Relaxed structures from a DFT study of the reaction SiH3* → SiH2* + H* (decomposition of an adsorbed fragment; the group's H moves to a surface Si atom that is bonded to its site, and its Si atom bonds to a surface Si atom that is bonded to its site) at neighbouring atoms of two dimers in one row (Si-SiH3 and Si-H) on otherwise clean Si(001)-2×1

They can include metastable forms and reference structures, such as a clean host or a free molecule. Learned potentials proposed many of the starting structures, and made any amorphous part.

A slab (H36Si113), relaxed in r2SCAN+rVV10 with the first 64 atoms held:
149
Lattice="15.3748 0 0 0 15.3748 0 0 0 25" pbc="T T F"
H 1.922 0.789 6
H 5.766 0.789 6
H 9.609 0.789 6
H 13.453 0.789 6
H 1.922 3.055 6
H 5.766 3.055 6
H 9.609 3.055 6
H 13.453 3.055 6
H 1.922 4.633 6
H 5.766 4.633 6
H 9.609 4.633 6
H 13.453 4.633 6
H 1.922 6.899 6
H 5.766 6.899 6
H 9.609 6.899 6
H 13.453 6.899 6
H 1.922 8.476 6
H 5.766 8.476 6
H 9.609 8.476 6
H 13.453 8.476 6
H 1.922 10.742 6
H 5.766 10.742 6
H 9.609 10.742 6
H 13.453 10.742 6
H 1.922 12.32 6
H 5.766 12.32 6
H 9.609 12.32 6
H 13.453 12.32 6
H 1.922 14.586 6
H 5.766 14.586 6
H 9.609 14.586 6
H 13.453 14.586 6
Si 1.922 1.922 6.968
Si 5.766 1.922 6.968
Si 9.609 1.922 6.968
Si 13.453 1.922 6.968
Si 1.922 5.766 6.968
Si 5.766 5.766 6.968
Si 9.609 5.766 6.968
Si 13.453 5.766 6.968
Si 1.922 9.609 6.968
Si 5.766 9.609 6.968
Si 9.609 9.609 6.968
Si 13.453 9.609 6.968
Si 1.922 13.453 6.968
Si 5.766 13.453 6.968
Si 9.609 13.453 6.968
Si 13.453 13.453 6.968
Si 0 1.922 8.327
Si 3.844 1.922 8.327
Si 7.687 1.922 8.327
Si 11.531 1.922 8.327
Si 0 5.766 8.327
Si 3.844 5.766 8.327
Si 7.687 5.766 8.327
Si 11.531 5.766 8.327
Si 0 9.609 8.327
Si 3.844 9.609 8.327
Si 7.687 9.609 8.327
Si 11.531 9.609 8.327
Si 0 13.453 8.327
Si 3.844 13.453 8.327
Si 7.687 13.453 8.327
Si 11.531 13.453 8.327
Si 3.873 0.003 9.697
Si 7.646 0.004 9.705
Si 11.527 0.007 9.707
Si 15.311 0.001 9.681
Si 3.894 3.836 9.665
Si 7.668 3.841 9.676
Si 11.598 3.83 9.671
Si 15.359 3.841 9.684
Si 3.865 7.694 9.677
Si 7.647 7.691 9.684
Si 11.576 7.701 9.665
Si 15.33 7.69 9.672
Si 3.897 11.528 9.682
Si 7.655 11.527 9.684
Si 11.557 11.522 9.702
Si 15.342 11.53 9.688
Si 1.953 3.84 10.939
Si 9.643 3.807 10.917
Si 1.903 7.686 10.939
Si 9.625 7.727 10.92
Si 1.941 11.53 10.938
Si 1.892 15.373 10.938
Si 9.578 0.022 11.025
Si 9.591 11.506 10.98
Si 13.424 0.002 11.139
Si 5.772 3.827 11.105
Si 13.481 3.837 11.135
Si 5.743 7.706 11.12
Si 13.451 7.695 11.118
Si 5.781 11.523 11.142
Si 13.458 11.529 11.147
Si 5.757 0.008 11.165
Si 9.718 5.766 12.123
Si 1.916 1.919 12.267
Si 1.947 5.763 12.264
Si 1.915 9.608 12.266
Si 9.566 9.58 12.332
Si 9.588 13.434 12.29
Si 1.914 13.451 12.265
Si 9.567 1.968 12.363
Si 5.745 5.76 12.46
Si 13.501 5.773 12.512
Si 13.45 9.599 12.547
Si 13.447 13.456 12.549
Si 5.76 1.947 12.574
Si 13.456 1.924 12.556
Si 5.765 9.603 12.568
Si 5.752 13.442 12.551
Si 7.864 5.765 13.465
Si 11.468 5.775 13.709
Si 0.107 1.811 13.809
Si 3.726 2.039 13.805
Si 11.431 1.961 13.821
Si 3.767 5.661 13.797
Si 0.131 5.872 13.79
Si 0.102 9.492 13.803
Si 11.411 9.603 13.787
Si 3.73 9.724 13.798
Si 3.725 13.346 13.8
Si 7.779 13.416 13.797
Si 11.408 13.422 13.782
Si 0.1 13.558 13.801
Si 7.75 2.036 13.908
Si 7.764 9.537 13.887
Si 2.85 0.005 14.537
Si 0.998 3.841 14.534
Si 2.867 7.687 14.529
Si 0.981 11.526 14.534
Si 8.429 0.014 14.891
Si 10.732 0.001 14.869
Si 10.791 3.915 14.937
Si 10.779 7.648 14.912
Si 8.401 4.071 15.002
Si 8.392 7.487 14.975
Si 8.393 11.502 15.046
Si 10.803 11.513 15.023
Si 3.222 3.854 15.262
Si 0.643 7.678 15.259
Si 3.203 11.534 15.261
Si 0.627 15.369 15.263
H 6.134 5.781 16.386
H 7.881 11.547 16.446
H 11.354 11.516 16.409
Si 7.624 5.791 16.494
H 7.988 5.801 17.939

A slab (H36Si113), relaxed in r2SCAN+rVV10 with the first 64 atoms held:
149
Lattice="15.3748 0 0 0 15.3748 0 0 0 25" pbc="T T F"
H 1.922 0.789 6
H 5.766 0.789 6
H 9.609 0.789 6
H 13.453 0.789 6
H 1.922 3.055 6
H 5.766 3.055 6
H 9.609 3.055 6
H 13.453 3.055 6
H 1.922 4.633 6
H 5.766 4.633 6
H 9.609 4.633 6
H 13.453 4.633 6
H 1.922 6.899 6
H 5.766 6.899 6
H 9.609 6.899 6
H 13.453 6.899 6
H 1.922 8.476 6
H 5.766 8.476 6
H 9.609 8.476 6
H 13.453 8.476 6
H 1.922 10.742 6
H 5.766 10.742 6
H 9.609 10.742 6
H 13.453 10.742 6
H 1.922 12.32 6
H 5.766 12.32 6
H 9.609 12.32 6
H 13.453 12.32 6
H 1.922 14.586 6
H 5.766 14.586 6
H 9.609 14.586 6
H 13.453 14.586 6
Si 1.922 1.922 6.968
Si 5.766 1.922 6.968
Si 9.609 1.922 6.968
Si 13.453 1.922 6.968
Si 1.922 5.766 6.968
Si 5.766 5.766 6.968
Si 9.609 5.766 6.968
Si 13.453 5.766 6.968
Si 1.922 9.609 6.968
Si 5.766 9.609 6.968
Si 9.609 9.609 6.968
Si 13.453 9.609 6.968
Si 1.922 13.453 6.968
Si 5.766 13.453 6.968
Si 9.609 13.453 6.968
Si 13.453 13.453 6.968
Si 0 1.922 8.327
Si 3.844 1.922 8.327
Si 7.687 1.922 8.327
Si 11.531 1.922 8.327
Si 0 5.766 8.327
Si 3.844 5.766 8.327
Si 7.687 5.766 8.327
Si 11.531 5.766 8.327
Si 0 9.609 8.327
Si 3.844 9.609 8.327
Si 7.687 9.609 8.327
Si 11.531 9.609 8.327
Si 0 13.453 8.327
Si 3.844 13.453 8.327
Si 7.687 13.453 8.327
Si 11.531 13.453 8.327
Si 3.866 0 9.687
Si 7.632 -0.001 9.688
Si 11.546 0.001 9.686
Si 15.316 0.002 9.679
Si 3.902 3.841 9.678
Si 7.67 3.84 9.681
Si 11.59 3.843 9.684
Si 15.354 3.843 9.687
Si 3.866 7.687 9.688
Si 7.643 7.689 9.692
Si 11.549 7.687 9.688
Si 15.312 7.686 9.682
Si 3.902 11.533 9.677
Si 7.661 11.533 9.676
Si 11.587 11.531 9.68
Si 15.357 11.532 9.684
Si 1.894 0.001 10.94
Si 1.95 3.844 10.94
Si 9.633 3.842 10.942
Si 1.893 7.687 10.939
Si 1.951 11.533 10.94
Si 9.625 11.527 10.928
Si 9.595 7.696 10.968
Si 9.585 15.369 10.958
Si 13.43 0.008 11.133
Si 5.789 3.834 11.129
Si 13.476 3.845 11.145
Si 5.749 7.689 11.142
Si 13.429 7.682 11.143
Si 5.784 11.539 11.132
Si 13.476 11.531 11.134
Si 5.744 15.371 11.147
Si 1.924 1.923 12.266
Si 9.612 1.924 12.281
Si 1.919 5.766 12.267
Si 9.639 5.757 12.269
Si 1.923 9.61 12.266
Si 9.611 9.63 12.272
Si 9.578 13.436 12.258
Si 1.926 13.455 12.268
Si 5.75 5.752 12.532
Si 5.76 9.62 12.539
Si 13.46 9.613 12.542
Si 13.467 13.46 12.531
Si 5.767 1.923 12.553
Si 13.452 1.922 12.554
Si 13.443 5.76 12.562
Si 5.776 13.451 12.556
Si 0.109 1.817 13.803
Si 7.791 1.805 13.818
Si 3.738 2.029 13.804
Si 11.43 2.036 13.823
Si 3.734 5.655 13.802
Si 11.405 5.668 13.806
Si 7.787 5.763 13.762
Si 0.103 5.873 13.803
Si 0.108 9.499 13.801
Si 7.799 9.646 13.765
Si 11.42 9.646 13.77
Si 3.738 9.721 13.799
Si 3.744 13.346 13.802
Si 11.425 13.423 13.751
Si 7.813 13.506 13.8
Si 0.11 13.562 13.801
Si 2.858 -0.001 14.538
Si 10.49 0.033 14.537
Si 0.993 3.846 14.537
Si 2.858 7.689 14.533
Si 0.992 11.529 14.533
Si 8.733 3.794 14.564
Si 8.418 7.698 14.908
Si 10.856 7.673 14.897
Si 10.782 11.543 15.016
Si 8.377 11.56 15.006
Si 8.278 15.347 15.243
Si 0.633 0.002 15.259
Si 3.217 3.843 15.265
Si 10.948 3.851 15.278
Si 0.634 7.686 15.262
Si 3.215 11.533 15.26
H 7.852 11.54 16.402
H 11.345 11.569 16.397
Si 9.644 7.72 16.878
H 9.629 8.992 17.643
H 9.626 6.525 17.756

A slab (H36Si113), relaxed in r2SCAN+rVV10 with the first 64 atoms held:
149
Lattice="15.3748 0 0 0 15.3748 0 0 0 25" pbc="T T F"
H 1.922 0.789 6
H 5.766 0.789 6
H 9.609 0.789 6
H 13.453 0.789 6
H 1.922 3.055 6
H 5.766 3.055 6
H 9.609 3.055 6
H 13.453 3.055 6
H 1.922 4.633 6
H 5.766 4.633 6
H 9.609 4.633 6
H 13.453 4.633 6
H 1.922 6.899 6
H 5.766 6.899 6
H 9.609 6.899 6
H 13.453 6.899 6
H 1.922 8.476 6
H 5.766 8.476 6
H 9.609 8.476 6
H 13.453 8.476 6
H 1.922 10.742 6
H 5.766 10.742 6
H 9.609 10.742 6
H 13.453 10.742 6
H 1.922 12.32 6
H 5.766 12.32 6
H 9.609 12.32 6
H 13.453 12.32 6
H 1.922 14.586 6
H 5.766 14.586 6
H 9.609 14.586 6
H 13.453 14.586 6
Si 1.922 1.922 6.968
Si 5.766 1.922 6.968
Si 9.609 1.922 6.968
Si 13.453 1.922 6.968
Si 1.922 5.766 6.968
Si 5.766 5.766 6.968
Si 9.609 5.766 6.968
Si 13.453 5.766 6.968
Si 1.922 9.609 6.968
Si 5.766 9.609 6.968
Si 9.609 9.609 6.968
Si 13.453 9.609 6.968
Si 1.922 13.453 6.968
Si 5.766 13.453 6.968
Si 9.609 13.453 6.968
Si 13.453 13.453 6.968
Si 0 1.922 8.327
Si 3.844 1.922 8.327
Si 7.687 1.922 8.327
Si 11.531 1.922 8.327
Si 0 5.766 8.327
Si 3.844 5.766 8.327
Si 7.687 5.766 8.327
Si 11.531 5.766 8.327
Si 0 9.609 8.327
Si 3.844 9.609 8.327
Si 7.687 9.609 8.327
Si 11.531 9.609 8.327
Si 0 13.453 8.327
Si 3.844 13.453 8.327
Si 7.687 13.453 8.327
Si 11.531 13.453 8.327
Si 3.87 0.003 9.694
Si 7.636 0.003 9.701
Si 11.522 0.007 9.707
Si 15.312 0.001 9.68
Si 3.9 3.836 9.669
Si 7.67 3.839 9.676
Si 11.606 3.831 9.667
Si 15.363 3.841 9.684
Si 3.861 7.694 9.674
Si 7.641 7.692 9.68
Si 11.573 7.702 9.667
Si 15.327 7.69 9.673
Si 3.904 11.529 9.686
Si 7.662 11.528 9.69
Si 11.56 11.522 9.703
Si 15.345 11.53 9.69
Si 1.892 -0.001 10.939
Si 1.957 3.841 10.94
Si 9.652 3.808 10.909
Si 1.9 7.687 10.939
Si 9.619 7.729 10.916
Si 1.944 11.532 10.94
Si 9.567 0.02 11.018
Si 9.602 11.505 10.99
Si 13.421 0.003 11.135
Si 5.778 3.822 11.113
Si 13.484 3.839 11.133
Si 5.737 7.705 11.115
Si 13.448 7.694 11.121
Si 13.459 11.526 11.148
Si 5.749 0.008 11.164
Si 5.788 11.528 11.152
Si 9.716 5.766 12.114
Si 1.919 1.92 12.268
Si 1.946 5.765 12.266
Si 1.913 9.609 12.265
Si 9.561 9.582 12.337
Si 9.559 13.436 12.3
Si 1.918 13.454 12.268
Si 9.545 1.969 12.352
Si 13.458 1.922 12.55
Si 5.746 5.763 12.458
Si 13.496 5.771 12.516
Si 13.454 13.459 12.544
Si 5.774 1.938 12.582
Si 5.763 9.598 12.564
Si 13.446 9.598 12.553
Si 5.765 13.452 12.562
Si 7.866 5.764 13.462
Si 11.452 5.777 13.702
Si 0.108 1.812 13.809
Si 3.733 2.031 13.803
Si 11.43 1.98 13.813
Si 3.769 5.659 13.797
Si 0.128 5.872 13.792
Si 0.102 9.492 13.803
Si 11.406 9.584 13.798
Si 3.728 9.719 13.795
Si 3.734 13.347 13.803
Si 11.421 13.411 13.788
Si 7.782 13.49 13.829
Si 0.103 13.559 13.804
Si 7.765 1.954 13.924
Si 7.754 9.532 13.888
Si 2.856 0.002 14.544
Si 1 3.842 14.533
Si 2.866 7.683 14.529
Si 0.981 11.525 14.535
Si 10.457 0.011 14.572
Si 10.742 3.92 14.923
Si 8.354 4.041 14.986
Si 8.391 7.48 14.979
Si 10.79 7.633 14.973
Si 8.342 11.523 15.029
Si 10.741 11.506 14.965
Si 8.249 0.005 15.207
Si 3.224 3.849 15.257
Si 0.642 7.679 15.26
Si 3.204 11.531 15.257
Si 0.629 15.371 15.263
H 6.12 5.781 16.381
H 11.338 7.584 16.361
H 7.857 11.546 16.439
Si 7.61 5.774 16.483
H 7.977 5.778 17.929

A slab (H36Si113), relaxed in r2SCAN+rVV10 with the first 64 atoms held:
149
Lattice="15.3748 0 0 0 15.3748 0 0 0 25" pbc="T T F"
H 1.922 0.789 6
H 5.766 0.789 6
H 9.609 0.789 6
H 13.453 0.789 6
H 1.922 3.055 6
H 5.766 3.055 6
H 9.609 3.055 6
H 13.453 3.055 6
H 1.922 4.633 6
H 5.766 4.633 6
H 9.609 4.633 6
H 13.453 4.633 6
H 1.922 6.899 6
H 5.766 6.899 6
H 9.609 6.899 6
H 13.453 6.899 6
H 1.922 8.476 6
H 5.766 8.476 6
H 9.609 8.476 6
H 13.453 8.476 6
H 1.922 10.742 6
H 5.766 10.742 6
H 9.609 10.742 6
H 13.453 10.742 6
H 1.922 12.32 6
H 5.766 12.32 6
H 9.609 12.32 6
H 13.453 12.32 6
H 1.922 14.586 6
H 5.766 14.586 6
H 9.609 14.586 6
H 13.453 14.586 6
Si 1.922 1.922 6.968
Si 5.766 1.922 6.968
Si 9.609 1.922 6.968
Si 13.453 1.922 6.968
Si 1.922 5.766 6.968
Si 5.766 5.766 6.968
Si 9.609 5.766 6.968
Si 13.453 5.766 6.968
Si 1.922 9.609 6.968
Si 5.766 9.609 6.968
Si 9.609 9.609 6.968
Si 13.453 9.609 6.968
Si 1.922 13.453 6.968
Si 5.766 13.453 6.968
Si 9.609 13.453 6.968
Si 13.453 13.453 6.968
Si 0 1.922 8.327
Si 3.844 1.922 8.327
Si 7.687 1.922 8.327
Si 11.531 1.922 8.327
Si 0 5.766 8.327
Si 3.844 5.766 8.327
Si 7.687 5.766 8.327
Si 11.531 5.766 8.327
Si 0 9.609 8.327
Si 3.844 9.609 8.327
Si 7.687 9.609 8.327
Si 11.531 9.609 8.327
Si 0 13.453 8.327
Si 3.844 13.453 8.327
Si 7.687 13.453 8.327
Si 11.531 13.453 8.327
Si 3.871 0.003 9.695
Si 7.635 0.003 9.701
Si 11.524 0.007 9.705
Si 15.312 0.001 9.679
Si 3.899 3.835 9.668
Si 7.672 3.84 9.678
Si 11.605 3.832 9.668
Si 15.363 3.842 9.684
Si 3.864 7.695 9.675
Si 7.647 7.691 9.685
Si 11.574 7.701 9.667
Si 15.328 7.69 9.674
Si 3.902 11.529 9.685
Si 7.656 11.528 9.686
Si 11.559 11.522 9.701
Si 15.345 11.531 9.689
Si 1.891 -0.001 10.938
Si 1.956 3.841 10.94
Si 9.653 3.808 10.914
Si 1.902 7.688 10.938
Si 9.625 7.725 10.926
Si 1.943 11.532 10.94
Si 9.567 0.019 11.014
Si 9.596 11.503 10.98
Si 13.422 0.004 11.133
Si 5.777 3.82 11.112
Si 13.484 3.84 11.133
Si 5.74 7.707 11.117
Si 13.449 7.696 11.122
Si 13.459 11.529 11.146
Si 5.75 0.007 11.167
Si 5.785 11.529 11.151
Si 9.718 5.763 12.131
Si 1.917 1.92 12.266
Si 1.947 5.765 12.265
Si 1.914 9.609 12.264
Si 9.561 9.58 12.335
Si 9.56 13.434 12.285
Si 1.914 13.454 12.268
Si 9.546 1.966 12.352
Si 13.46 1.922 12.547
Si 5.743 5.761 12.457
Si 13.501 5.772 12.516
Si 13.449 13.461 12.543
Si 5.774 1.937 12.585
Si 5.763 9.602 12.566
Si 13.446 9.601 12.551
Si 5.767 13.45 12.564
Si 7.857 5.756 13.464
Si 11.47 5.779 13.719
Si 0.107 1.811 13.808
Si 3.729 2.031 13.801
Si 11.435 1.982 13.811
Si 3.768 5.659 13.798
Si 0.131 5.874 13.792
Si 0.101 9.494 13.802
Si 11.405 9.613 13.792
Si 3.728 9.721 13.796
Si 3.73 13.347 13.801
Si 11.407 13.414 13.774
Si 7.791 13.487 13.826
Si 0.098 13.561 13.803
Si 7.766 1.956 13.926
Si 7.757 9.54 13.889
Si 2.848 0.002 14.54
Si 0.999 3.842 14.533
Si 2.866 7.685 14.529
Si 0.979 11.528 14.533
Si 10.46 0.016 14.569
Si 10.748 3.918 14.926
Si 10.77 7.653 14.913
Si 8.36 4.04 14.987
Si 8.382 7.483 14.974
Si 8.358 11.526 15.033
Si 10.767 11.52 15.024
Si 8.257 0.004 15.205
Si 3.223 3.848 15.257
Si 0.642 7.681 15.26
Si 3.201 11.533 15.257
Si 0.622 15.372 15.268
H 6.128 5.781 16.382
H 11.331 11.542 16.405
H 7.865 11.553 16.441
Si 7.618 5.775 16.485
H 7.985 5.783 17.93
